Relaxed structures: I41md NbP(001) on Fm-3m TaN(100)

8 cells of NbP(001) on 9 of TaN(100), with [110] along [011]; the film is strained by −1.3% and −1.3% in the plane and +1.3% along its normal. The learned potential PET-MAD placed the film on the substrate, for up to three pairs of terminations. DFT then relaxed up to 6 Å on each side of the interface, with the rest of the substrate held and the rest of the film rigid, and the same atoms of each slab alone.

The interface (54 N, 40 Nb, 40 P and 54 Ta atoms), relaxed in r2SCAN+rVV10:
188
Lattice="9.3095 0 0 0 9.3095 0 0 0 40.32" pbc="T T F"
N 2.826 3.003 7.076
N 5.929 3.003 7.076
N 9.032 3.003 7.076
N 2.826 6.106 7.076
N 5.929 6.106 7.076
N 9.032 6.106 7.076
N 2.826 9.209 7.076
N 5.929 9.209 7.076
N 9.032 9.209 7.076
Ta 1.272 1.448 7.437
Ta 4.376 1.448 7.437
Ta 7.479 1.448 7.437
Ta 1.272 4.551 7.437
Ta 4.376 4.551 7.437
Ta 7.479 4.551 7.437
Ta 1.272 7.654 7.437
Ta 4.376 7.654 7.437
Ta 7.479 7.654 7.437
Ta 2.865 3.025 9.362
Ta 5.969 3.025 9.362
Ta 9.072 3.025 9.362
Ta 2.865 6.128 9.362
Ta 5.969 6.128 9.362
Ta 9.072 6.128 9.362
Ta 2.865 9.231 9.362
Ta 5.969 9.231 9.362
Ta 9.072 9.231 9.362
N 1.314 1.476 9.613
N 4.418 1.476 9.613
N 7.521 1.476 9.613
N 1.314 4.58 9.613
N 4.418 4.58 9.613
N 7.521 4.58 9.613
N 1.314 7.683 9.613
N 4.418 7.683 9.613
N 7.521 7.683 9.613
N 2.802 3.011 11.617
N 5.905 3.011 11.617
N 9.009 3.011 11.617
N 2.802 6.114 11.617
N 5.905 6.114 11.617
N 9.009 6.114 11.617
N 2.802 9.217 11.617
N 5.905 9.217 11.617
N 9.009 9.217 11.617
Ta 1.259 1.462 11.828
Ta 4.362 1.462 11.828
Ta 7.465 1.462 11.828
Ta 1.259 4.565 11.828
Ta 4.362 4.565 11.828
Ta 7.465 4.565 11.828
Ta 1.259 7.668 11.828
Ta 4.362 7.668 11.828
Ta 7.465 7.668 11.828
Ta 6.218 0.131 13.812
Ta 3.106 0.157 13.783
Ta 9.292 0.166 13.798
Ta 0.005 3.265 13.81
Ta 3.073 3.275 13.813
Ta 6.193 3.256 13.78
Ta 3.094 6.361 13.799
Ta 6.212 6.37 13.807
Ta 9.294 6.354 13.796
N 1.531 1.703 14.079
N 4.639 1.702 14.094
N 7.753 1.707 14.094
N 1.535 4.814 14.136
N 4.64 4.821 14.083
N 7.74 4.802 14.072
N 1.53 7.911 14.061
N 4.645 7.9 14.078
N 7.751 7.907 14.138
N 3.062 0.123 16
N 6.142 3.203 16.002
N 9.239 6.302 15.994
N 6.155 0.052 16.082
N 2.986 3.224 16.083
N 9.205 0.137 16.155
Ta 4.608 1.678 16.239
N 9.303 3.187 16.183
N 3.072 6.269 16.154
N 6.126 6.366 16.179
Ta 1.515 7.89 16.239
Ta 1.474 1.542 16.284
Ta 7.654 1.696 16.31
Ta 4.634 4.716 16.288
Ta 7.636 4.701 16.285
Ta 4.481 7.846 16.283
Ta 1.463 4.834 16.364
Ta 7.768 7.842 16.363
Ta 3.167 0.222 18.233
Ta 9.258 6.324 18.194
Ta 6.081 0.252 18.285
Ta 3.183 3.123 18.285
Ta 6.106 3.156 18.28
N 1.462 1.754 18.387
N 4.539 4.878 18.434
N 4.693 7.824 18.381
N 7.847 1.595 18.481
Ta 9.048 3.446 18.466
Ta 6.381 6.108 18.458
Ta 2.834 6.577 18.487
Ta 0.204 9.209 18.478
N 1.61 4.694 18.614
N 7.632 7.978 18.621
N 4.633 1.689 18.724
N 8.17 5.235 19.488
N 1.05 7.423 19.483
Nb 2.211 4.089 20.743
Nb 7.02 8.587 20.745
Nb 4.612 1.681 20.831
Nb 9.252 1.68 20.759
Nb 7.054 4.123 20.847
Nb 4.61 6.328 20.766
Nb 2.171 8.549 20.834
Nb 9.267 6.335 21.074
P 2.266 1.686 21.713
P 6.948 1.677 21.729
P 4.608 4.02 21.726
P 4.618 8.647 21.716
P 0.019 3.964 21.866
P 2.327 6.276 21.866
P 6.899 6.396 21.868
P 9.208 8.706 21.865
Nb 1.128 0.535 23.703
Nb 5.784 0.507 23.673
Nb 8.098 2.824 23.706
Nb 3.439 2.851 23.671
Nb 5.756 5.165 23.706
Nb 3.468 7.505 23.704
Nb 1.129 5.166 23.769
Nb 8.099 7.506 23.77
P 3.458 0.526 24.669
P 8.099 0.526 24.695
P 1.128 2.834 24.693
P 5.766 2.834 24.669
P 3.458 5.166 24.695
P 8.09 5.157 24.7
P 1.136 7.513 24.7
P 5.767 7.504 24.694
Nb 2.287 1.682 26.61
Nb 6.942 1.682 26.61
Nb 4.615 4.009 26.61
Nb 9.269 4.009 26.61
Nb 2.287 6.337 26.61
Nb 6.942 6.337 26.61
Nb 4.615 8.664 26.61
Nb 9.269 8.664 26.61
P 4.616 1.682 27.577
P 9.271 1.682 27.577
P 2.289 4.009 27.577
P 6.943 4.009 27.577
P 4.616 6.336 27.577
P 9.271 6.336 27.577
P 2.289 8.664 27.577
P 6.943 8.664 27.577
Nb 3.455 0.517 29.476
Nb 8.11 0.517 29.476
Nb 1.128 2.844 29.476
Nb 5.782 2.844 29.476
Nb 3.455 5.172 29.476
Nb 8.11 5.172 29.476
Nb 1.128 7.499 29.476
Nb 5.782 7.499 29.476
P 1.127 0.516 30.462
P 5.782 0.516 30.462
P 3.454 2.844 30.462
P 8.109 2.844 30.462
P 1.127 5.171 30.462
P 5.782 5.171 30.462
P 3.454 7.498 30.462
P 8.109 7.498 30.462
Nb 4.619 1.678 32.405
Nb 9.274 1.678 32.405
Nb 2.292 4.006 32.405
Nb 6.946 4.006 32.405
Nb 4.619 6.333 32.405
Nb 9.274 6.333 32.405
Nb 2.292 8.66 32.405
Nb 6.946 8.66 32.405
P 2.29 1.678 33.324
P 6.945 1.678 33.324
P 4.618 4.005 33.324
P 9.272 4.005 33.324
P 2.29 6.333 33.324
P 6.945 6.333 33.324
P 4.618 8.66 33.324
P 9.272 8.66 33.324

The strained slab of I41md NbP(001) alone (40 Nb and 40 P atoms), relaxed in r2SCAN+rVV10:
80
Lattice="9.3095 0 0 0 9.3095 0 0 0 25.6" pbc="T T F"
Nb 4.511 1.552 6.589
Nb 9.166 1.552 6.589
Nb 2.183 3.879 6.589
Nb 6.838 3.879 6.589
Nb 4.511 6.207 6.589
Nb 9.166 6.207 6.589
Nb 2.183 8.534 6.589
Nb 6.838 8.534 6.589
P 2.184 1.552 7.442
P 6.838 1.552 7.442
P 4.511 3.88 7.442
P 9.166 3.88 7.442
P 2.184 6.207 7.442
P 6.838 6.207 7.442
P 4.511 8.534 7.442
P 9.166 8.534 7.442
Nb 1.02 0.388 9.351
Nb 5.675 0.388 9.351
Nb 3.348 2.716 9.351
Nb 8.002 2.716 9.351
Nb 1.02 5.043 9.351
Nb 5.675 5.043 9.351
Nb 3.348 7.37 9.351
Nb 8.002 7.37 9.351
P 3.347 0.388 10.33
P 8.002 0.388 10.33
P 1.02 2.716 10.33
P 5.675 2.716 10.33
P 3.347 5.043 10.33
P 8.002 5.043 10.33
P 1.02 7.37 10.33
P 5.675 7.37 10.33
Nb 2.184 1.552 12.233
Nb 6.839 1.552 12.233
Nb 4.511 3.88 12.233
Nb 9.166 3.88 12.233
Nb 2.184 6.207 12.233
Nb 6.839 6.207 12.233
Nb 4.511 8.534 12.233
Nb 9.166 8.534 12.233
P 4.513 1.552 13.2
P 9.168 1.552 13.2
P 2.185 3.879 13.2
P 6.84 3.879 13.2
P 4.513 6.207 13.2
P 9.168 6.207 13.2
P 2.185 8.534 13.2
P 6.84 8.534 13.2
Nb 3.352 0.387 15.099
Nb 8.007 0.387 15.099
Nb 1.024 2.715 15.099
Nb 5.679 2.715 15.099
Nb 3.352 5.042 15.099
Nb 8.007 5.042 15.099
Nb 1.024 7.369 15.099
Nb 5.679 7.369 15.099
P 1.024 0.387 16.085
P 5.678 0.387 16.085
P 3.351 2.714 16.085
P 8.006 2.714 16.085
P 1.024 5.041 16.085
P 5.678 5.041 16.085
P 3.351 7.369 16.085
P 8.006 7.369 16.085
Nb 4.516 1.548 18.028
Nb 9.171 1.548 18.028
Nb 2.188 3.876 18.028
Nb 6.843 3.876 18.028
Nb 4.516 6.203 18.028
Nb 9.171 6.203 18.028
Nb 2.188 8.531 18.028
Nb 6.843 8.531 18.028
P 2.187 1.548 18.947
P 6.842 1.548 18.947
P 4.514 3.876 18.947
P 9.169 3.876 18.947
P 2.187 6.203 18.947
P 6.842 6.203 18.947
P 4.514 8.53 18.947
P 9.169 8.53 18.947
